Relaxed structures from a DFT study of an O vacancy near the interface of Si4O5N2 on Si(001)

They can include metastable forms and reference structures, such as a clean host or a free molecule. Learned potentials proposed many of the starting structures, and made any amorphous part.

A reaction's end (H8N22O54Si154), relaxed in r2SCAN:
238
Lattice="11.5491 0 0 0 11.5491 0 -0.5436 -0.5228 28.8671" pbc="T T T"
O 10.902 7.321 0.167
O 0.39 11.343 0.276
O 3.305 11.321 0.31
Si 10.296 11.428 0.476
Si 2.191 3.553 0.612
Si 9.291 3.861 0.592
O 5.157 6.021 0.578
Si 4.574 7.53 0.638
Si 4.947 11.255 0.618
Si 5.206 3.29 0.811
Si 9.454 7.455 1.004
Si 2.273 7.577 1
Si 1.841 11.343 1.099
Si 9.559 1.79 1.801
O 5.563 8.07 1.815
Si 9.542 9.588 1.946
Si 5.469 5.236 2.029
Si 1.782 5.511 1.996
Si 5.488 1.46 2.117
Si 1.831 1.823 2.199
Si 9.351 5.529 2.242
Si 5.533 9.658 2.274
Si 1.815 9.413 2.356
Si 7.584 1.712 3.252
Si 11.356 1.848 3.393
Si 11.398 5.546 3.41
Si 7.371 5.604 3.428
Si 7.612 9.647 3.381
Si 3.638 5.545 3.485
Si 11.336 9.442 3.49
Si 3.692 1.716 3.603
Si 3.684 9.55 3.719
Si 7.496 3.636 4.726
Si 7.493 7.606 4.703
Si 7.584 -0.076 4.808
Si 11.381 3.689 4.843
Si 11.358 7.485 4.792
Si 11.371 11.431 4.758
Si 3.7 3.671 4.897
Si 3.696 7.496 4.855
Si 3.642 11.435 5.024
Si 9.42 3.679 6.149
Si 9.413 7.51 6.119
Si 5.644 3.649 6.205
Si 1.749 3.663 6.221
Si 1.737 7.514 6.17
Si 5.635 7.538 6.175
Si 1.673 11.414 6.232
Si 5.655 11.407 6.201
Si 9.489 11.418 6.168
Si 9.471 1.762 7.545
Si 5.654 5.604 7.54
Si 9.428 5.607 7.526
Si 1.719 9.455 7.517
Si 5.618 9.463 7.536
Si 9.46 9.454 7.487
Si 5.63 1.739 7.579
Si 1.732 1.756 7.593
Si 1.752 5.607 7.563
Si 3.685 1.724 8.908
Si 7.555 1.709 8.91
Si 11.376 1.749 8.941
Si 3.705 5.608 8.904
Si 7.543 5.597 8.934
Si 11.364 5.606 8.912
Si 3.655 9.472 8.86
Si 7.552 9.454 8.878
Si 11.37 9.457 8.887
Si 3.694 3.648 10.245
Si 7.546 3.625 10.233
Si 3.673 7.571 10.243
Si -0.158 3.664 10.275
Si -0.154 7.56 10.261
Si 7.548 7.556 10.259
Si 7.549 11.34 10.295
Si -0.159 11.357 10.296
Si 3.671 11.354 10.275
Si 5.593 -0.21 11.635
Si 1.781 3.631 11.625
Si 5.631 3.622 11.581
Si 9.45 3.596 11.586
Si 5.603 7.625 11.59
Si 9.479 7.574 11.611
Si 1.773 -0.203 11.679
Si 9.476 -0.205 11.669
Si 1.765 7.524 11.651
Si 5.582 5.63 12.779
Si 9.503 5.568 12.801
Si 1.758 1.723 13.049
Si 5.591 1.702 12.984
Si 9.46 1.715 13.03
Si 1.783 5.55 12.964
Si 1.817 9.43 13.075
Si 9.482 9.449 13.082
Si 5.625 9.487 13.104
Si 7.544 5.75 13.998
Si -0.21 5.403 14.229
Si 3.768 5.589 14.25
Si -0.181 1.652 14.429
Si 3.707 1.724 14.401
Si 7.502 1.712 14.36
Si -0.12 9.353 14.428
Si 3.72 9.411 14.526
Si 7.575 9.615 14.5
Si 7.366 3.852 15.265
Si 0.001 7.28 15.554
Si 7.536 7.531 15.556
Si 3.696 3.703 15.685
Si -0.161 -0.283 15.828
Si 3.71 -0.152 15.839
Si -0.246 3.566 15.797
Si 3.762 7.376 15.783
Si 7.627 -0.012 16.046
Si 9.102 3.865 16.729
Si 9.523 7.059 16.679
Si 5.658 4.424 16.775
Si 1.845 6.553 16.828
Si 1.776 4.22 16.941
Si 5.786 6.774 16.911
Si 1.732 0.13 17.108
H 1.739 1.628 17.065
Si 5.577 -0.024 17.299
N 9.293 5.457 17.416
Si 9.688 -0.01 17.467
O 8.344 2.776 17.771
H 1.165 7.885 17.89
O 5.348 10.142 18.221
O 6.088 3.97 18.337
N 5.67 1.371 18.413
H 10.89 7.978 18.391
O 10.274 1.15 18.517
O 2.019 3.693 18.496
O 6.295 6.97 18.478
N 9.872 7.698 18.452
O 0.784 8.676 18.463
O 9.421 10.279 18.479
Si 6.936 2.607 18.585
Si 9.706 5.989 18.95
Si 1.832 0.067 19.483
O 11.149 5.497 19.454
O 3.263 8.8 19.49
Si 9.323 9.04 19.494
Si 4.366 10.002 19.527
N 3.565 -0.01 19.613
Si 4.562 1.392 19.781
Si 1.666 8.655 19.831
Si 7.1 7.046 19.875
Si 10.858 1.441 20.023
N 1.036 1.608 20
Si 1.956 3.131 20.011
N 7.754 8.661 20.016
O 7.448 2.309 20.083
N 8.492 5.958 20.113
N 1.239 10.243 20.422
N 3.509 2.598 20.569
O 1.306 7.238 20.65
O 7.514 -0.312 20.802
Si 0.468 5.796 20.803
O 10.338 9.18 20.794
O 5.338 9.689 20.792
O 10.509 0.158 20.942
O 10.145 2.646 20.855
O 1.388 4.422 20.932
H 6.109 6.799 20.921
Si 6.937 9.748 21.064
Si 7.064 1.201 21.223
N 5.386 1.219 21.338
Si -0.2 10.39 21.323
Si 9.025 5.687 21.736
N 10.761 5.927 22.02
H 2.911 0.588 22.078
Si 3.896 1.672 22.067
Si 9.271 2.719 22.249
O 8.628 4.202 22.245
O 8.033 1.672 22.427
O 8.09 6.743 22.527
O 7.258 9.287 22.594
O 0.253 10.553 22.868
Si 7.207 7.835 23.317
O 5.626 7.428 23.364
O 10.212 2.44 23.532
O 3.967 2.087 23.645
Si 10.972 6.204 23.718
H 1.246 4.74 23.75
O 10.83 7.786 24.081
H 7.076 4.413 24.317
N 0.863 5.489 24.313
O 3.216 8.122 24.335
Si 0.947 10.998 24.289
O 2.483 -0.004 24.356
O 9.644 5.581 24.433
Si 4.692 7.527 24.685
O 0.089 0.682 24.874
Si 3.575 1.079 24.906
N 7.834 7.775 24.909
Si 10.435 1.745 24.979
N 7.109 4.982 25.151
N 0.875 9.542 25.175
Si 8.386 6.113 25.311
O 4.891 0.282 25.416
O 4.59 6.042 25.366
Si 10.903 8.801 25.353
O 9.783 9.962 25.409
Si 2.195 8.548 25.548
O 9.14 0.96 25.556
N 5.375 8.629 25.816
O 10.811 2.92 26.004
Si 1.352 5.589 25.971
Si 7.054 8.849 26.03
N 7.257 10.569 26.009
O 3.025 1.995 26.117
Si 5.733 5.165 26.154
O 1.798 7.122 26.21
Si 8.878 11.053 26.219
O 2.485 4.514 26.399
Si 5.916 -0.067 26.644
O 10.856 7.967 26.732
O 2.971 9.417 26.653
N 5.104 3.693 26.782
N 8.873 6.177 26.935
Si 3.407 3.319 27.006
N 0.013 5.312 27.021
Si 4.458 9.112 27.172
O 6.477 1.312 27.282
Si -0.416 3.686 27.378
O 6.294 6.053 27.403
Si 10.455 6.556 27.431
O 7.455 8.399 27.544
O 9.223 -0.494 27.808
Si 6.093 2.771 27.911
Si 7.625 6.811 27.942
N 5.107 10.546 27.879
O 0.741 2.849 28.128
O 4.365 7.888 28.204
O 7.477 3.438 28.423
O 9.954 3.702 28.453
H 1.214 7.304 28.512
N 3.199 2.994 28.715

A reaction's end (H8N22O54Si154), relaxed in r2SCAN:
238
Lattice="11.5491 0 0 0 11.5491 0 -0.5436 -0.5228 28.8671" pbc="T T T"
O 10.902 7.321 0.16
O 3.306 11.328 0.317
O 0.392 11.35 0.284
Si 10.297 11.43 0.48
Si 2.192 3.561 0.621
Si 9.291 3.864 0.586
O 5.155 6.029 0.583
Si 4.574 7.539 0.643
Si 4.948 11.261 0.619
Si 5.203 3.295 0.812
Si 9.457 7.46 1
Si 2.274 7.586 1.005
Si 1.843 11.351 1.105
Si 9.561 1.795 1.803
O 5.562 8.077 1.823
Si 9.547 9.591 1.95
Si 5.471 5.241 2.03
Si 1.787 5.52 2.003
Si 5.49 1.466 2.12
Si 1.835 1.831 2.207
Si 9.358 5.532 2.237
Si 5.536 9.666 2.277
Si 1.819 9.422 2.365
Si 7.586 1.718 3.255
Si 11.357 1.856 3.398
Si 7.378 5.608 3.425
Si 11.4 5.553 3.413
Si 7.616 9.653 3.384
Si 3.643 5.553 3.491
Si 11.339 9.45 3.497
Si 3.696 1.723 3.61
Si 3.69 9.561 3.726
Si 7.501 3.643 4.73
Si 7.498 7.61 4.704
Si 7.588 -0.069 4.812
Si 11.384 3.697 4.847
Si 11.361 7.491 4.796
Si 11.373 11.441 4.766
Si 3.705 3.678 4.904
Si 3.701 7.505 4.859
Si 3.649 11.445 5.035
Si 9.416 7.518 6.122
Si 1.752 3.671 6.226
Si 5.65 3.657 6.211
Si 9.423 3.687 6.155
Si 1.741 7.522 6.173
Si 5.641 7.545 6.177
Si 1.676 11.424 6.239
Si 5.663 11.417 6.212
Si 9.49 11.429 6.177
Si 5.66 5.613 7.545
Si 9.432 5.616 7.53
Si 1.722 9.462 7.52
Si 5.625 9.469 7.541
Si 9.463 9.461 7.492
Si 1.736 1.766 7.601
Si 5.64 1.751 7.593
Si 9.473 1.774 7.557
Si 1.756 5.617 7.566
Si 3.69 1.733 8.915
Si 7.563 1.729 8.935
Si -0.169 1.759 8.95
Si 3.709 5.617 8.907
Si 7.549 5.611 8.941
Si 11.368 5.616 8.916
Si 3.659 9.478 8.861
Si 7.558 9.462 8.885
Si 11.374 9.464 8.89
Si 3.677 7.579 10.247
Si -0.155 -0.187 10.3
Si -0.155 3.678 10.281
Si 3.7 3.659 10.251
Si 7.556 3.654 10.26
Si -0.15 7.569 10.266
Si 7.557 7.566 10.27
Si 7.556 11.347 10.304
Si 3.674 11.358 10.277
Si 5.596 -0.205 11.635
Si 1.785 3.636 11.629
Si 5.629 3.644 11.598
Si 9.466 3.626 11.614
Si 5.607 7.639 11.595
Si 9.489 7.589 11.625
Si 1.777 -0.202 11.682
Si 9.484 -0.201 11.679
Si 1.769 7.535 11.655
Si 9.528 5.6 12.842
Si 5.588 5.656 12.801
Si 1.758 1.726 13.045
Si 5.599 1.709 12.978
Si 9.462 1.724 13.029
Si 1.788 5.559 12.964
Si 1.819 9.434 13.086
Si 5.631 9.496 13.11
Si 9.494 9.457 13.101
Si 7.553 5.766 14.02
Si -0.176 5.429 14.271
Si 3.765 5.601 14.26
Si -0.182 1.65 14.42
Si 3.712 1.723 14.383
Si 7.504 1.714 14.357
Si -0.105 9.361 14.457
Si 3.724 9.421 14.534
Si 7.576 9.623 14.51
Si 7.372 3.85 15.263
Si -0.027 7.308 15.638
Si 7.557 7.543 15.571
Si 3.708 3.697 15.668
Si -0.166 -0.267 15.832
Si 3.714 -0.137 15.833
Si -0.256 3.554 15.793
Si 3.785 7.395 15.817
Si 7.628 -0.002 16.046
Si 9.097 3.87 16.741
Si 5.663 4.424 16.774
Si 9.507 7.094 16.768
Si 1.777 4.164 16.916
Si 1.857 6.543 16.875
Si 5.808 6.773 16.921
H 1.747 1.653 17.031
Si 1.735 0.155 17.089
Si 5.578 -0.009 17.294
N 9.276 5.448 17.413
Si 9.682 -0.011 17.477
O 8.336 2.771 17.77
O 5.341 10.15 18.196
O 6.082 3.971 18.335
H 2.064 6.637 18.336
H -0.066 8.235 18.288
O 0.822 8.66 18.283
N 5.664 1.378 18.414
N 9.781 7.675 18.437
O 10.267 1.149 18.523
O 2.031 3.699 18.485
O 6.276 6.97 18.49
O 9.406 10.276 18.468
Si 6.932 2.61 18.592
Si 9.672 6.021 18.95
O 11.112 5.475 19.438
O 3.227 8.818 19.386
Si 9.332 8.993 19.446
Si 1.825 0.079 19.458
Si 4.348 10.002 19.495
N 3.556 -0.005 19.6
Si 1.622 8.65 19.7
Si 4.552 1.395 19.781
Si 7.102 7.057 19.883
Si 10.849 1.436 20.032
N 1.026 1.616 19.988
Si 1.947 3.14 20.004
N 7.752 8.667 20.02
O 7.435 2.315 20.092
N 8.463 5.935 20.125
N 1.215 10.234 20.335
N 3.497 2.605 20.565
O 1.243 7.265 20.569
O 7.487 -0.309 20.8
Si 0.434 5.806 20.771
O 10.342 9.163 20.761
O 5.315 9.674 20.76
O 10.131 2.638 20.862
O 1.38 4.444 20.907
H 6.102 6.819 20.924
O 10.514 0.151 20.951
Si 6.92 9.744 21.051
Si 7.048 1.2 21.228
N 5.369 1.223 21.34
Si -0.197 10.366 21.284
Si 9.007 5.68 21.736
N 10.749 5.927 22.011
H 2.888 0.599 22.072
Si 3.88 1.678 22.065
Si 9.257 2.715 22.255
O 8.617 4.199 22.263
O 8.018 1.668 22.433
O 8.084 6.741 22.539
O 7.222 9.29 22.59
O 0.303 10.515 22.822
Si 7.194 7.837 23.313
O 5.616 7.417 23.369
O 10.2 2.442 23.535
O 3.953 2.089 23.644
H 1.26 4.768 23.731
Si 10.965 6.207 23.707
O 10.817 7.79 24.07
H 7.067 4.422 24.316
N 0.857 5.496 24.306
O 3.211 8.121 24.339
Si 0.955 10.979 24.255
O 2.487 -0.013 24.353
O 9.643 5.584 24.437
Si 4.686 7.528 24.69
O 0.081 0.66 24.823
Si 3.571 1.077 24.904
N 7.825 7.781 24.906
Si 10.443 1.734 24.97
N 7.104 4.987 25.153
N 0.871 9.537 25.165
Si 8.381 6.12 25.305
Si 10.898 8.8 25.345
O 4.892 0.289 25.414
O 4.582 6.045 25.378
O 9.779 9.961 25.411
O 9.151 0.961 25.571
Si 2.189 8.545 25.55
N 5.369 8.635 25.816
O 10.851 2.898 25.997
Si 1.347 5.587 25.964
Si 7.049 8.854 26.028
N 7.256 10.574 26.012
O 3.022 1.99 26.121
Si 5.729 5.168 26.157
O 1.798 7.118 26.215
Si 8.879 11.052 26.224
O 2.476 4.509 26.394
Si 5.915 -0.062 26.643
O 10.857 7.963 26.723
O 2.962 9.415 26.658
N 5.1 3.695 26.783
N 8.867 6.183 26.931
Si 3.402 3.318 27.004
N 0.008 5.308 27.014
Si 4.453 9.118 27.172
O 6.477 1.316 27.286
Si -0.413 3.68 27.37
O 6.29 6.054 27.409
Si 10.451 6.553 27.423
O 7.449 8.403 27.544
O 9.223 -0.5 27.815
Si 6.087 2.774 27.913
Si 7.622 6.816 27.939
N 5.102 10.553 27.878
O 0.735 2.854 28.145
O 4.368 7.898 28.212
O 7.465 3.445 28.435
O 9.938 3.69 28.425
H 1.211 7.313 28.519
N 3.196 2.999 28.717

A reaction's end (H8N22O54Si154), relaxed in HSE06:
238
Lattice="11.5491 0 0 0 11.5491 0 -0.5436 -0.5228 28.8671" pbc="T T T"
O 10.919 7.264 0.147
O 3.302 11.319 0.342
O 0.396 11.353 0.326
Si 10.304 11.41 0.522
Si 9.305 3.819 0.564
O 5.153 6.027 0.616
Si 4.943 11.243 0.629
Si 2.2 3.562 0.67
Si 4.577 7.536 0.68
Si 5.18 3.285 0.831
Si 9.482 7.436 0.99
Si 2.278 7.585 1.044
Si 1.848 11.352 1.138
Si 9.57 1.783 1.83
O 5.554 8.073 1.866
Si 1.805 5.524 2.049
Si 9.564 9.567 1.969
Si 5.483 1.456 2.138
Si 5.47 5.233 2.053
Si 1.848 1.83 2.248
Si 9.39 5.506 2.22
Si 5.536 9.665 2.3
Si 1.822 9.426 2.398
Si 7.585 1.722 3.269
Si 11.361 1.863 3.426
Si 7.401 5.6 3.42
Si 11.406 5.559 3.438
Si 7.625 9.652 3.395
Si 3.657 5.565 3.528
Si 11.341 9.457 3.53
Si 3.706 1.726 3.646
Si 3.694 9.576 3.755
Si 7.502 3.65 4.743
Si 7.505 7.611 4.707
Si 7.589 -0.063 4.825
Si 11.358 7.5 4.823
Si 11.366 11.454 4.796
Si 3.707 3.689 4.931
Si 11.381 3.707 4.873
Si 3.704 7.522 4.887
Si 3.648 11.456 5.071
Si 9.409 7.542 6.145
Si 5.668 -0.112 6.235
Si 9.48 -0.094 6.206
Si 1.751 3.692 6.247
Si 5.653 3.68 6.229
Si 9.416 3.707 6.176
Si 1.739 7.544 6.194
Si 5.649 7.567 6.191
Si 1.67 -0.103 6.266
Si 9.421 5.641 7.549
Si 1.712 9.485 7.544
Si 9.447 9.489 7.52
Si 1.727 1.793 7.625
Si 5.638 1.778 7.611
Si 9.456 1.804 7.588
Si 1.75 5.641 7.584
Si 5.655 5.64 7.558
Si 5.626 9.492 7.563
Si 3.685 1.769 8.93
Si 3.704 5.652 8.918
Si 11.359 5.651 8.93
Si 3.653 9.512 8.877
Si 7.545 9.507 8.925
Si 11.362 9.502 8.912
Si 7.544 1.779 8.971
Si 11.368 1.797 8.973
Si 7.536 5.652 8.957
Si 3.661 -0.152 10.291
Si -0.17 -0.145 10.322
Si 7.53 -0.146 10.344
Si -0.169 3.722 10.3
Si 3.692 3.701 10.262
Si 7.528 3.716 10.293
Si -0.168 7.605 10.28
Si 3.665 7.614 10.259
Si 7.536 7.6 10.294
Si 1.78 3.689 11.635
Si 5.597 3.718 11.639
Si 9.448 3.691 11.63
Si 9.471 7.631 11.638
Si 5.583 7.683 11.619
Si 1.767 -0.149 11.698
Si 5.56 -0.143 11.676
Si 9.469 -0.134 11.702
Si 1.754 7.582 11.661
Si 5.532 5.726 12.866
Si 9.506 5.657 12.876
Si 5.559 1.788 13.015
Si 9.446 1.804 13.049
Si 1.774 5.613 12.97
Si 1.748 1.79 13.056
Si 1.805 9.481 13.089
Si 5.604 9.539 13.128
Si 9.458 9.508 13.093
Si 7.52 5.803 14.044
Si -0.173 5.472 14.284
Si 3.691 5.717 14.341
Si -0.185 1.764 14.428
Si 3.672 1.85 14.434
Si 7.482 1.753 14.366
Si -0.14 9.434 14.422
Si 7.552 9.655 14.515
Si 3.7 9.474 14.556
Si 7.331 3.882 15.278
Si -0.057 7.356 15.621
Si 7.505 7.577 15.584
Si -0.204 -0.166 15.796
Si 3.719 -0.062 15.811
Si 3.617 3.842 15.756
Si -0.249 3.654 15.852
Si 3.69 7.493 15.939
Si 7.614 0.023 16.041
Si 9.064 3.876 16.743
Si 9.459 7.089 16.749
Si 5.633 4.463 16.8
H 0.724 9.189 16.87
Si 1.734 0.278 17.005
H 1.778 1.774 17.004
Si 5.765 6.816 16.953
Si 1.724 4.402 17.103
Si 1.733 6.917 17.226
Si 5.575 -0.003 17.286
N 9.253 5.454 17.403
Si 9.651 -0.041 17.479
O 0.207 9.464 17.633
O 8.305 2.773 17.771
H 11.163 8.707 17.82
O 5.401 10.139 18.17
O 6.053 3.963 18.342
N 5.644 1.365 18.416
N 9.777 7.662 18.402
O 6.278 6.979 18.508
O 9.305 10.251 18.462
O 10.234 1.085 18.551
Si 6.904 2.603 18.6
O 1.994 3.682 18.556
Si 9.678 6.018 18.934
Si 1.852 -0.086 19.328
O 3.425 8.648 19.337
O 11.086 5.402 19.437
Si 1.821 8.269 19.446
Si 9.325 8.954 19.433
Si 4.426 9.929 19.473
N 3.57 -0.114 19.569
Si 4.538 1.311 19.78
N 1.054 1.456 19.945
Si 7.109 7.038 19.897
Si 10.883 1.273 20.043
Si 1.918 3.005 20.028
N 7.767 8.636 20.047
N 1.263 9.914 20.021
O 7.411 2.287 20.095
N 8.475 5.93 20.115
O 1.341 7.051 20.515
N 3.477 2.499 20.575
O 10.386 9.006 20.707
O 7.525 -0.336 20.834
Si 0.428 5.67 20.771
O 5.364 9.658 20.763
O 10.666 -0.073 20.891
O 10.157 2.431 20.92
H 6.11 6.781 20.936
O 1.298 4.266 20.954
Si 6.957 9.718 21.076
Si -0.033 10.124 21.135
Si 7.04 1.166 21.228
N 5.363 1.145 21.328
Si 9.015 5.642 21.719
N 10.753 5.881 22.005
H 2.913 0.475 22.074
Si 3.875 1.579 22.065
O 8.649 4.141 22.189
Si 9.25 2.648 22.265
O 7.981 1.645 22.449
O 8.079 6.678 22.545
O 7.24 9.242 22.609
O 0.589 10.304 22.638
Si 7.198 7.785 23.316
O 5.618 7.378 23.377
O 3.947 2.015 23.635
O 10.141 2.437 23.586
H 1.255 4.734 23.711
Si 10.954 6.159 23.702
O 10.79 7.738 24.069
Si 1.014 10.853 24.129
H 7.067 4.358 24.346
N 0.846 5.447 24.297
O 3.223 8.063 24.348
O 2.507 -0.078 24.365
O 9.631 5.533 24.428
O 0.033 0.51 24.558
Si 4.7 7.487 24.703
Si 3.581 1.02 24.91
Si 10.493 1.631 24.937
N 7.815 7.733 24.912
N 0.879 9.464 25.119
N 7.106 4.939 25.169
Si 8.378 6.077 25.304
Si 10.908 8.736 25.347
O 4.909 0.246 25.42
O 4.601 6.01 25.397
Si 2.19 8.473 25.549
O 9.782 9.883 25.467
O 9.226 0.89 25.619
N 5.369 8.604 25.829
O 11.045 2.722 25.983
Si 1.338 5.521 25.951
Si 7.05 8.818 26.034
N 7.268 10.54 26.038
O 3.046 1.938 26.129
Si 5.739 5.129 26.178
O 1.802 7.045 26.212
Si 8.899 10.993 26.267
O 2.467 4.442 26.376
Si 5.92 -0.097 26.658
O 10.9 7.883 26.713
O 2.949 9.341 26.668
N 5.097 3.662 26.803
N 8.874 6.149 26.925
Si 3.402 3.276 27.01
N -0.007 5.22 26.99
Si 4.447 9.084 27.184
O 6.465 1.284 27.308
Si -0.4 3.581 27.342
O 6.307 6.011 27.428
Si 10.463 6.485 27.412
O 7.454 8.364 27.545
Si 6.066 2.736 27.939
Si 7.638 6.783 27.937
N 5.086 10.526 27.885
O 9.22 10.997 27.86
O 0.701 2.832 28.241
O 4.381 7.887 28.249
O 9.858 3.554 28.277
O 7.415 3.412 28.512
H 1.215 7.288 28.552
N 3.182 2.99 28.727

A reaction's end (H8N22O54Si154), relaxed in HSE06:
238
Lattice="11.5491 0 0 0 11.5491 0 -0.5436 -0.5228 28.8671" pbc="T T T"
O 10.902 7.297 0.182
O 3.298 11.322 0.339
O 0.386 11.353 0.317
Si 10.294 11.423 0.513
Si 2.19 3.559 0.65
Si 9.289 3.842 0.594
O 5.146 6.029 0.608
Si 4.938 11.251 0.63
Si 4.569 7.537 0.671
Si 5.185 3.291 0.832
Si 9.458 7.453 1.013
Si 2.271 7.581 1.034
Si 1.839 11.349 1.127
Si 9.562 1.789 1.828
O 5.555 8.074 1.85
Si 5.462 5.24 2.049
Si 1.791 5.518 2.031
Si 9.55 9.583 1.971
Si 5.482 1.459 2.133
Si 1.838 1.828 2.23
Si 9.364 5.522 2.242
Si 5.531 9.664 2.293
Si 1.814 9.42 2.383
Si 7.582 1.717 3.264
Si 11.359 1.858 3.415
Si 7.38 5.604 3.43
Si 11.4 5.557 3.428
Si 7.614 9.651 3.392
Si 3.642 5.56 3.513
Si 11.338 9.451 3.516
Si 3.697 1.723 3.628
Si 3.686 9.563 3.74
Si 7.498 3.643 4.733
Si 7.499 7.611 4.708
Si 7.586 -0.068 4.817
Si 11.359 7.494 4.812
Si 11.372 11.443 4.776
Si 3.704 3.683 4.913
Si 11.384 3.702 4.857
Si 3.7 7.512 4.876
Si 3.644 11.445 5.046
Si 9.412 7.527 6.132
Si 1.753 3.679 6.231
Si 5.648 3.666 6.211
Si 9.421 3.696 6.153
Si 1.739 7.53 6.186
Si 5.643 7.554 6.184
Si 1.673 11.428 6.247
Si 5.661 11.419 6.212
Si 9.488 11.435 6.178
Si 9.474 1.784 7.547
Si 5.658 5.621 7.544
Si 9.429 5.622 7.53
Si 1.72 9.472 7.531
Si 5.627 9.48 7.547
Si 9.457 9.476 7.499
Si 1.735 1.774 7.601
Si 5.633 1.758 7.578
Si 1.755 5.622 7.573
Si 3.691 1.743 8.905
Si 7.557 1.745 8.903
Si 11.377 1.77 8.941
Si 3.711 5.626 8.906
Si 7.546 5.622 8.936
Si 11.364 5.623 8.915
Si 3.661 9.494 8.866
Si 7.554 9.489 8.897
Si 11.369 9.482 8.894
Si 3.704 3.665 10.241
Si 7.548 3.655 10.233
Si 3.678 7.59 10.242
Si -0.156 -0.163 10.3
Si 3.679 -0.169 10.278
Si 7.548 -0.151 10.296
Si -0.159 3.683 10.275
Si -0.159 7.581 10.256
Si 7.552 7.579 10.259
Si 5.599 -0.148 11.64
Si 1.789 3.645 11.61
Si 5.636 3.649 11.583
Si 9.449 3.619 11.587
Si 1.763 7.555 11.636
Si 9.479 7.603 11.61
Si 5.608 7.658 11.586
Si 1.781 -0.172 11.677
Si 9.474 -0.147 11.664
Si 9.497 5.591 12.792
Si 5.601 5.658 12.77
Si 1.781 5.573 12.928
Si 5.583 1.758 13.019
Si 9.461 9.502 13.045
Si 1.767 1.755 13.051
Si 9.467 1.757 13.056
Si 1.823 9.457 13.06
Si 5.656 9.536 13.073
Si 7.549 5.752 14.011
Si -0.205 5.389 14.191
Si 3.769 5.606 14.204
Si -0.154 1.724 14.445
Si 7.503 1.715 14.384
Si 3.685 1.81 14.443
Si -0.147 9.431 14.365
Si 3.759 9.476 14.47
Si 7.583 9.617 14.502
Si 7.376 3.855 15.284
Si -0.136 7.331 15.415
Si 7.601 7.524 15.559
Si 3.628 3.825 15.738
Si 3.921 7.431 15.668
Si -0.172 -0.228 15.801
Si 3.72 -0.112 15.816
Si -0.225 3.636 15.848
Si 7.617 -0.032 16.06
Si 1.835 7.073 16.609
Si 9.103 3.868 16.768
Si 5.653 4.426 16.773
Si 9.545 7.065 16.778
Si 5.863 6.764 16.91
Si 1.745 0.178 17.056
H 1.716 1.68 17.05
Si 1.741 4.476 17.088
O 1.841 8.666 17.224
Si 5.555 -0.074 17.314
H 0.956 8.98 17.429
Si 9.686 -0.02 17.467
N 9.368 5.427 17.453
O 8.308 2.758 17.767
O 5.288 10.073 18.194
O 6.038 3.918 18.32
N 5.651 1.312 18.426
N 9.816 7.662 18.407
O 10.253 1.136 18.521
O 6.331 6.955 18.476
O 9.496 10.251 18.452
Si 6.903 2.571 18.589
O 1.988 3.779 18.566
H 0.836 7.854 18.929
Si 9.773 6.042 18.98
Si 1.834 -0.03 19.419
Si 9.395 8.961 19.419
O -0.332 5.554 19.526
Si 4.363 9.902 19.546
N 3.551 -0.11 19.622
O 3.31 8.65 19.614
Si 4.542 1.304 19.791
Si 7.171 7.054 19.863
Si 1.718 8.395 19.945
Si 10.862 1.368 20.027
N 1.039 1.528 19.955
Si 1.933 3.068 20.033
N 7.805 8.667 19.991
O 7.405 2.29 20.09
N 8.537 5.947 20.135
N 1.201 10.076 20.229
N 3.49 2.52 20.558
O 7.526 -0.326 20.81
O 10.362 9.083 20.769
O 5.386 9.656 20.776
O 10.559 0.06 20.916
O 10.142 2.546 20.886
Si 0.486 5.715 20.928
H 6.167 6.816 20.903
O 1.338 4.287 21.017
O 1.45 7.08 20.977
Si 6.985 9.719 21.05
Si 7.042 1.17 21.226
Si -0.16 10.276 21.248
N 5.364 1.155 21.343
Si 9.016 5.644 21.755
H 2.894 0.529 22.087
Si 3.878 1.615 22.067
N 10.74 5.858 22.084
O 8.613 4.153 22.233
Si 9.249 2.672 22.26
O 8 1.643 22.435
O 8.074 6.679 22.57
O 7.281 9.243 22.581
O 0.402 10.447 22.763
Si 7.201 7.804 23.321
O 5.616 7.419 23.379
O 3.951 2.049 23.638
O 10.165 2.421 23.561
H 1.226 4.71 23.78
Si 10.945 6.161 23.765
O 10.797 7.743 24.124
Si 0.969 10.932 24.226
N 0.843 5.455 24.345
O 2.486 -0.034 24.37
H 7.069 4.387 24.362
O 3.213 8.095 24.355
O 9.622 5.539 24.481
O 0.055 0.599 24.747
Si 4.692 7.514 24.703
Si 3.572 1.057 24.912
N 7.811 7.757 24.924
Si 10.45 1.693 24.973
N 7.098 4.965 25.188
N 0.869 9.503 25.156
Si 8.366 6.103 25.334
O 4.89 0.269 25.426
O 4.594 6.035 25.395
Si 10.9 8.768 25.38
O 9.776 9.922 25.463
O 9.173 0.929 25.61
Si 2.186 8.512 25.559
N 5.362 8.623 25.833
O 10.915 2.834 26.003
Si 1.339 5.56 25.992
Si 7.041 8.839 26.042
N 7.254 10.56 26.035
O 3.034 1.982 26.123
Si 5.727 5.157 26.186
O 1.793 7.09 26.228
Si 8.88 11.025 26.261
O 2.472 4.489 26.42
Si 5.907 -0.078 26.658
O 2.951 9.382 26.67
N 5.094 3.687 26.81
O 10.879 7.939 26.761
Si 3.4 3.303 27.022
N -0.005 5.276 27.035
N 8.865 6.183 26.954
Si 4.443 9.103 27.188
O 6.455 1.302 27.304
Si -0.418 3.642 27.375
O 6.294 6.041 27.436
Si 10.451 6.531 27.447
O 7.439 8.392 27.557
Si 6.069 2.757 27.937
N 5.087 10.541 27.89
O 9.21 11.028 27.853
Si 7.621 6.813 27.957
O 0.714 2.846 28.196
O 4.362 7.899 28.243
O 9.896 3.632 28.381
O 7.435 3.418 28.488
H 1.211 7.292 28.544
N 3.184 2.99 28.732
